Relaxed structures from a DFT study of a Si dangling bond (backed by one Ge, one O and one Si) near the interface of HfO2/SiO2 on Si0.5Ge0.5(001) strained to Si

They can include metastable forms and reference structures, such as a clean host or a free molecule. Learned potentials proposed many of the starting structures, and made any amorphous part.

A periodic cell (Ge80H7Hf66O260Si164, charge +1), relaxed in HSE06:
577
Lattice="10.8885 10.8885 0 -10.8885 10.8885 0 1.0953 -0.3708 38.3968" pbc="T T T"
O -8.037 13.608 0.026
O 2.854 13.609 0.026
O -2.563 8.101 0.075
Si -1.433 9.261 0.138
O -2.585 19.007 0.082
Si -1.422 20.144 0.146
Si -6.853 9.428 0.232
Si -6.852 14.716 0.166
Si 4.031 14.737 0.167
Si 1.971 17.933 0.235
Si 1.601 1.71 0.275
Si -3.673 6.953 0.35
Si 1.945 7.006 0.258
Si 1.557 12.668 0.255
Si -3.636 17.811 0.334
Si -1.78 3.596 0.449
Si -3.414 12.675 0.435
Si 7.473 12.676 0.437
Si -1.787 14.491 0.442
Si 3.898 9.304 0.729
Si 0.19 8.088 1.441
Si 0.21 18.984 1.443
Ge -5.285 8.215 1.531
Si -8.054 10.963 1.507
Si 3.01 5.442 1.582
Ge 5.691 8.144 1.634
Si -2.421 10.911 1.573
Si 8.478 10.918 1.573
Si 2.763 11.08 1.581
Si -5.245 13.616 1.556
Si 5.647 13.636 1.553
Si 3.021 16.366 1.575
Ge 0.068 2.776 1.673
Si -2.581 5.393 1.687
Ge 0.056 13.702 1.693
Si -2.566 16.278 1.704
Si -1.13 6.768 2.944
Ge -9.349 9.503 2.891
Ge 1.525 9.465 2.917
Si -6.636 12.25 2.918
Si -1.115 17.671 2.941
Ge 1.537 4.165 2.996
Ge -6.575 6.833 3.025
Ge -3.879 9.585 2.952
Ge 7.047 9.614 2.995
Si 4.276 12.291 2.954
Ge 1.555 15.086 2.99
Ge -1.14 1.306 3.115
Ge -3.963 4.083 3.078
Ge 4.28 6.775 3.073
Ge -1.14 12.189 3.102
Ge -3.962 14.956 3.07
Si -2.504 8.153 4.301
Si -7.973 13.608 4.317
Si 2.916 13.641 4.335
Si -2.484 19.038 4.324
Si -2.533 2.725 4.425
Si 0.162 5.474 4.418
Si -7.968 8.213 4.364
Si 2.923 8.202 4.396
Si -5.306 10.901 4.352
Si 5.584 10.909 4.375
Si -2.526 13.608 4.426
Si 0.167 16.372 4.422
Ge -5.259 5.484 4.499
Ge -10.63 10.826 4.455
Ge 0.256 10.845 4.471
Ge -5.242 16.336 4.526
Ge 1.61 1.39 5.817
Si -1.172 4.086 5.799
Ge 4.182 4.068 5.817
Ge 1.56 6.819 5.78
Ge -3.824 6.862 5.835
Ge 7.068 6.861 5.842
Si -6.618 9.543 5.779
Ge -1.212 9.485 5.794
Si 4.275 9.545 5.794
Ge 9.688 9.498 5.808
Ge -3.908 12.229 5.765
Ge 6.985 12.241 5.781
Ge 1.621 12.292 5.825
Si -1.168 14.977 5.795
Ge 4.196 14.989 5.818
Ge 1.573 17.725 5.769
Si 0.167 2.724 7.192
Si -2.494 5.437 7.21
Si 2.902 5.485 7.214
Si -5.274 8.194 7.195
Ge 0.185 8.154 7.228
Si 5.617 8.189 7.204
Si -7.933 10.893 7.206
Si -2.53 10.904 7.181
Si 2.955 10.897 7.215
Si 8.358 10.902 7.189
Ge -5.265 13.61 7.196
Si 0.166 13.618 7.196
Ge 5.618 13.624 7.198
Si -2.49 16.322 7.213
Si 2.899 16.388 7.215
Ge 0.193 19.043 7.229
Si -1.19 1.361 8.575
Ge -3.889 4.105 8.618
Ge 1.551 4.098 8.583
Si -6.611 6.816 8.589
Si 4.275 6.809 8.589
Ge -3.864 9.532 8.588
Ge 7.024 9.534 8.595
Ge -9.315 9.552 8.619
Ge 1.568 9.55 8.618
Si -1.191 12.248 8.572
Ge -6.62 12.262 8.642
Ge 4.271 12.269 8.645
Ge -3.889 14.989 8.616
Ge 1.554 14.993 8.582
Ge -1.193 6.798 8.658
Ge -1.188 17.688 8.657
Si 2.946 2.803 10.004
Si 5.597 5.451 10
Si -7.933 8.17 9.991
Si -2.532 8.195 10.043
Si 2.953 8.167 9.988
Si 8.359 8.193 10.044
Ge -5.203 10.909 10.043
Si 0.115 10.874 9.97
Ge 5.683 10.91 10.046
Si 11.005 10.873 9.97
Si -2.539 13.579 9.986
Si 8.35 13.581 9.986
Si 2.944 13.695 10.005
Si 5.596 16.344 10.001
Ge 0.196 5.433 10.067
Ge 0.197 16.322 10.069
Ge 1.55 1.365 11.242
Ge 1.549 12.255 11.242
Ge -1.26 4.069 11.419
Si 4.299 4.116 11.449
Ge -3.916 6.806 11.394
Ge 1.595 6.849 11.437
Ge 6.973 6.805 11.393
Ge -6.579 9.514 11.418
Si -1.203 9.544 11.444
Ge 4.306 9.514 11.417
Si 9.687 9.544 11.445
Ge -1.26 14.956 11.419
Si 4.299 15.007 11.45
Ge 1.597 17.739 11.437
Ge -3.848 12.273 11.512
Ge 7.041 12.274 11.512
Ge 0.164 2.634 12.709
Si -7.96 10.973 12.651
Si 2.927 10.973 12.65
Ge 0.163 13.523 12.709
Si -2.588 5.469 12.823
Si 2.981 5.509 12.831
Si 0.165 8.19 12.803
Si -2.588 16.356 12.824
Si 2.981 16.398 12.832
Si 0.165 19.078 12.804
Ge -5.211 8.17 12.917
Ge 5.676 8.169 12.915
Si -2.544 10.831 12.926
Si 8.345 10.831 12.925
Si -5.267 13.638 12.88
Si 5.622 13.639 12.88
Ge 1.555 4.073 14.016
Ge -9.272 9.605 14.037
Ge 1.615 9.605 14.037
Ge 1.555 14.961 14.016
Si -1.196 6.823 14.16
Si -6.643 12.206 14.154
Si 4.244 12.206 14.152
Si -1.196 17.711 14.16
Ge -1.136 12.171 14.26
Ge 9.753 12.171 14.26
Ge -3.926 15.012 14.313
Ge 6.963 15.013 14.312
Ge 4.211 6.885 14.383
Ge 4.211 17.774 14.385
Ge -3.852 9.516 14.482
Ge 7.036 9.515 14.48
Si 0.005 5.222 15.341
Si 0.005 16.11 15.341
Si 2.64 2.51 15.377
Si 2.64 13.397 15.377
Si 0.555 0.19 15.52
Si -2.188 2.979 15.489
Si -7.62 8.798 15.528
Si 3.268 8.798 15.527
Si -5.828 10.448 15.508
Si 5.06 10.447 15.506
Si 0.555 11.079 15.521
Si -2.188 13.867 15.49
Si -5.037 5.774 15.662
Si 5.85 5.774 15.661
Si -2.622 7.827 15.777
Si 8.266 7.826 15.776
O 1.569 1.402 15.915
O -1.078 4.112 15.931
O 1.569 12.289 15.916
O -1.079 15 15.931
O -3.821 6.772 16.084
O 7.067 6.772 16.084
H 0.753 5.868 16.439
H 0.753 16.756 16.439
O 3.094 3.3 16.72
O 3.094 14.188 16.719
O -2.726 13.11 16.827
O 8.163 13.111 16.826
O 0.336 10.272 16.927
H -5.58 10.925 16.898
H 5.308 10.924 16.896
O 0.336 21.161 16.927
O 2.511 8.688 17.003
O 2.512 19.577 17.004
O 5.139 5.413 17.073
O 5.14 16.301 17.073
O -1.925 8.064 17.249
O -1.926 18.952 17.249
Si 1.313 9.371 17.879
Si 1.312 20.26 17.879
Si 2.612 3.37 18.265
O -0.817 5.91 18.324
Si -3.009 13.615 18.337
Si 7.88 13.615 18.336
Si 2.612 14.259 18.264
O -4.395 14.444 18.253
O 6.494 14.443 18.254
O -0.818 16.799 18.323
O 1.094 3.979 18.374
O 1.094 14.868 18.373
Si 5.328 4.647 18.472
Si -1.062 7.497 18.514
O 0.372 8.241 18.543
Si 5.328 15.535 18.472
Si -1.063 18.386 18.514
O 0.371 19.129 18.542
O -1.635 3.475 18.8
O -1.635 14.363 18.801
O -8.202 12.778 18.878
O 2.686 12.778 18.878
O 3.839 4.198 18.954
Si -0.354 4.488 18.965
O -8.894 10.253 19.046
O 1.995 10.253 19.046
O 3.839 15.086 18.954
Si -0.354 15.376 18.965
O -3.399 12.39 19.285
O 7.491 12.388 19.283
O -4.942 5.578 19.64
O 5.946 5.578 19.639
O -1.843 7.752 19.94
Si -8.797 11.654 19.856
Si 2.092 11.654 19.855
O -1.843 18.642 19.94
O 0.59 1.277 20.221
O 0.59 12.165 20.22
O -4.197 10.08 20.298
O 6.693 10.08 20.297
O -0.137 4.715 20.536
O -0.137 15.603 20.536
Si -3.33 11.438 20.575
Si 7.559 11.438 20.574
O -1.736 11.152 20.766
O 9.153 11.152 20.767
Si -4.484 5.192 21.146
Si -4.485 16.081 21.146
O -7.925 11.498 21.197
O 2.963 11.499 21.197
Si -0.476 1.037 21.383
O -3.041 4.54 21.41
Si -0.476 11.926 21.382
O -3.041 15.428 21.409
Si -1.662 7.992 21.539
Si -1.662 18.881 21.539
Hf -4.864 8.805 21.625
Hf 6.025 8.805 21.623
O -4.488 6.666 21.841
O 6.401 6.666 21.84
O -5.585 15.052 21.778
O 5.304 15.053 21.779
O -0.498 8.947 21.924
O -0.498 19.836 21.926
O 3.28 5.772 22
O -3.79 12.101 21.963
O 7.099 12.102 21.962
O 3.28 16.661 22
Hf -1.148 4.471 22.149
Hf -1.148 15.36 22.148
O -0.833 2.42 22.226
O -6.708 8.241 22.21
O 4.181 8.241 22.211
O -0.834 13.308 22.225
O -1.547 6.58 22.385
O -3.006 8.565 22.357
O 7.882 8.565 22.357
O -1.547 17.468 22.384
O 2.873 3.164 22.51
Si 3.911 4.381 22.531
O 1.586 7.714 22.476
O 2.873 14.053 22.51
Si 3.912 15.27 22.532
O 1.586 18.603 22.478
O 0.173 0.284 22.663
Si 3.046 7.201 22.7
O 0.173 11.172 22.662
Si 3.046 18.09 22.7
O -5.445 10.268 22.904
O 5.444 10.268 22.902
Hf -7.727 11.939 23.112
Hf 3.161 11.938 23.112
Hf 0.724 9.244 23.45
O 0.414 4.817 23.474
O 0.413 15.706 23.473
Hf 0.724 20.133 23.451
O -8.269 9.971 23.608
O 2.619 9.971 23.607
Hf -3.282 6.646 23.652
Hf -3.282 17.534 23.651
Hf -4.284 11.747 23.853
Hf 6.605 11.748 23.851
O -5.97 12.839 23.903
O 4.919 12.839 23.901
O 1.605 1.83 24.05
O 1.604 12.719 24.049
O 3.865 4.615 24.184
O -4.391 5.023 24.155
O 3.865 15.504 24.184
O -4.392 15.911 24.154
Hf -0.429 1.553 24.277
O -2.008 4.877 24.27
Hf -0.43 12.441 24.276
O -2.46 12.885 24.33
O 8.429 12.885 24.33
O -2.008 15.766 24.269
O 3.377 7.223 24.372
O -4.98 7.621 24.375
O 5.909 7.621 24.374
Hf 4.471 9.204 24.448
O 3.377 18.113 24.373
Hf 1.867 3.841 24.503
Hf -6.418 9.204 24.451
Hf 1.866 14.73 24.502
O 0.6 7.838 24.983
O 0.6 18.728 24.985
Hf -0.437 6.043 25.055
O -2.132 7.452 25.109
O -0.226 10.621 25.059
O 10.664 10.621 25.061
Hf -0.437 16.932 25.054
O -2.131 18.341 25.107
O -4.645 10.167 25.222
O 6.243 10.167 25.219
Hf 5.069 5.932 25.317
Hf -3.363 14.509 25.341
Hf 7.526 14.508 25.341
Hf 5.069 16.821 25.318
O -7.153 11.234 25.392
O 3.735 11.235 25.389
O 0.138 3.078 25.585
O 0.138 13.967 25.584
O 1.401 5.495 25.783
O 1.401 16.384 25.782
O -4.289 12.577 25.856
O 6.6 12.577 25.855
Hf -6.325 13.091 26.035
Hf 4.564 13.092 26.033
O 2.738 3.016 26.219
O 2.737 13.905 26.217
Hf 2.181 7.328 26.333
O 3.733 8.787 26.349
O -5.277 14.909 26.261
O 5.612 14.909 26.261
Hf 2.181 18.216 26.334
O -7.155 8.786 26.351
O -4.163 6.279 26.657
O 6.726 6.279 26.655
O 3.781 6.04 26.836
O -2.254 9.775 26.846
O 8.635 9.776 26.846
O 3.78 16.928 26.835
O -1.076 6.005 26.932
O -1.077 16.894 26.93
Hf -2.561 7.59 27.107
Hf 8.328 7.59 27.105
Hf -0.335 10.437 27.11
Hf 10.554 10.437 27.112
Hf -4.036 10.652 27.081
Hf 6.853 10.653 27.078
O 1.482 0.783 27.184
O -2.876 3.762 27.238
O 1.305 9.129 27.196
Hf -7.843 10.481 27.234
Hf 3.045 10.483 27.23
O 1.481 11.671 27.18
O -2.876 14.651 27.237
O 1.307 20.018 27.198
O -0.933 1.465 27.368
O -0.934 12.353 27.366
Hf 0.962 2.72 27.482
Hf 0.961 13.609 27.48
O -6.171 11.796 27.674
O 4.716 11.797 27.672
O -4.355 8.829 27.888
O 6.534 8.829 27.883
Hf -4.352 4.926 28.221
Hf -4.352 15.814 28.22
O -0.888 7.94 28.347
O -0.887 18.83 28.345
O 1.964 6.908 28.392
O 1.964 17.796 28.392
O -0.477 3.92 28.53
O -3.602 12.035 28.509
O 7.287 12.035 28.507
O -0.476 14.809 28.526
O 2.266 3.793 28.646
O 2.267 14.681 28.644
Hf -1.99 13.395 28.702
Hf 8.899 13.393 28.703
Hf 3.403 5.477 28.814
O -5.956 14.575 28.794
O 4.934 14.575 28.794
Hf 3.403 16.366 28.814
O -2.837 6.179 28.873
O -2.837 17.069 28.871
Hf -0.906 5.865 29.068
Hf -0.906 16.754 29.067
O -5.646 6.403 29.172
O 5.243 6.403 29.171
O -8.092 9.722 29.198
O 2.795 9.724 29.193
O -0.241 10.335 29.192
O 10.648 10.335 29.195
Hf 0.857 8.517 29.298
Hf 0.857 19.406 29.299
Hf -5.267 12.778 29.524
Hf 5.622 12.779 29.522
O 0.948 1.874 29.688
Hf -5.09 8.338 29.714
Hf 5.801 8.338 29.708
O 0.948 12.762 29.683
O -3.567 14.358 29.734
O 7.322 14.358 29.735
O -5.458 10.486 29.972
O 5.431 10.486 29.967
O -7.129 12.401 30.227
O 3.76 12.402 30.224
O 0.2 6.943 30.44
O 0.2 17.833 30.439
Hf 2.385 2.975 30.524
Hf 2.384 13.864 30.522
O -1.596 12.764 30.593
O 9.291 12.762 30.594
O 2.923 5.113 30.701
O -3.481 8.217 30.702
O 7.41 8.223 30.698
O 2.922 16.001 30.7
Hf -7.251 10.37 30.843
Hf 3.636 10.372 30.835
Hf 0.03 11.379 30.902
Hf 10.918 11.379 30.906
O -1.321 4.646 31.089
O -1.321 15.54 31.078
O -6.446 8.484 31.221
O 4.442 8.485 31.213
O 0.93 9.362 31.207
O 0.929 20.251 31.21
O -5.006 13.388 31.572
O 5.882 13.386 31.571
Hf -2.933 14.129 31.719
Hf 7.955 14.13 31.72
O 1.974 0.849 31.927
O 1.975 11.74 31.922
O 1.096 3.691 31.988
O 1.093 14.579 31.983
Si -0.275 4.493 32.297
Si -3.146 8.412 32.266
Si 7.744 8.415 32.262
Si -0.277 15.385 32.286
O 3.539 3.393 32.388
O -3.783 4.922 32.42
O 3.538 14.281 32.386
O -3.78 15.812 32.418
O -1.688 7.852 32.531
Hf 0.299 7.865 32.459
O -1.689 18.74 32.53
Hf 0.3 18.755 32.46
O 2.428 7.218 32.583
O -3.395 9.955 32.646
O 7.492 9.957 32.647
O -0.979 10.987 32.6
O 9.907 10.988 32.604
O 2.427 18.106 32.585
Hf 2.544 5.191 32.773
Si -6.032 13.491 32.838
Si 4.857 13.493 32.836
Hf 2.543 16.08 32.774
O 0.382 5.812 32.941
O 0.379 16.701 32.938
O -7.64 9.844 33.022
O 3.25 9.846 33.014
O -3.044 12.598 32.962
O 7.843 12.601 32.966
O -4.349 7.593 33.085
O 6.537 7.595 33.076
Si -2.447 11.138 33.246
Si 8.44 11.14 33.249
O -6.61 12.015 33.214
O 4.278 12.017 33.216
O 4.763 5.958 33.267
Hf -6.799 7.957 33.279
Hf 4.093 7.959 33.262
Si -8.115 11.364 33.312
Si 2.774 11.365 33.306
O 4.765 16.845 33.274
O -1.07 3.574 33.409
Si -4.476 5.944 33.421
Si 6.409 5.946 33.414
O -1.08 14.467 33.394
O -5.437 14.202 34.181
O 5.451 14.204 34.18
O 0.332 8.704 34.264
O 0.325 19.596 34.265
O 1.95 0.776 34.631
O 1.947 11.668 34.623
O 2.479 5.224 34.741
O 2.469 16.096 34.739
O -3.667 5.847 34.837
O -3.678 16.743 34.835
O -2.592 10.954 34.87
O 8.289 10.954 34.874
Si -0.876 14.315 35.047
Si -0.867 3.422 35.063
O 3.466 7.645 35.139
O 3.45 18.51 35.141
O 0.653 2.869 35.427
O 0.646 13.767 35.408
O -1.218 4.899 35.6
O -1.585 7.449 35.592
O -2.064 13.389 35.591
O 8.827 13.385 35.6
O -1.226 15.792 35.587
O -1.597 18.345 35.592
O 3.511 2.524 35.673
Si 2.493 6.48 35.745
Si -0.095 8.13 35.696
Si 1.979 12.837 35.748
O 3.508 13.416 35.67
Si -5.754 13.672 35.702
Si 5.134 13.676 35.7
Si -0.099 19.018 35.695
Si 1.985 1.933 35.77
Si -2.365 6.045 35.794
O -4.663 12.453 35.832
O 6.221 12.453 35.835
Si -2.37 16.938 35.781
Si 2.478 17.346 35.755
Si -3.053 12.127 35.874
Si 7.833 12.128 35.878
O 0.992 6.996 36.075
O 0.973 17.869 36.062
O -0.051 9.206 36.95
O -5.423 14.657 36.967
O 5.461 14.661 36.964
O -0.052 20.086 36.954
O 1.906 1.217 37.222
O 2.941 5.92 37.211
O 1.884 12.13 37.208
O 2.898 16.774 37.222
O -2.977 5.955 37.296
O -2.979 16.84 37.29
H -5.161 9.611 37.386
O -2.737 11.669 37.382
O 8.133 11.663 37.388
H -0.219 3.65 37.515
H -0.212 14.552 37.514
O -6.88 7.941 38.224
O 4.022 7.946 38.325
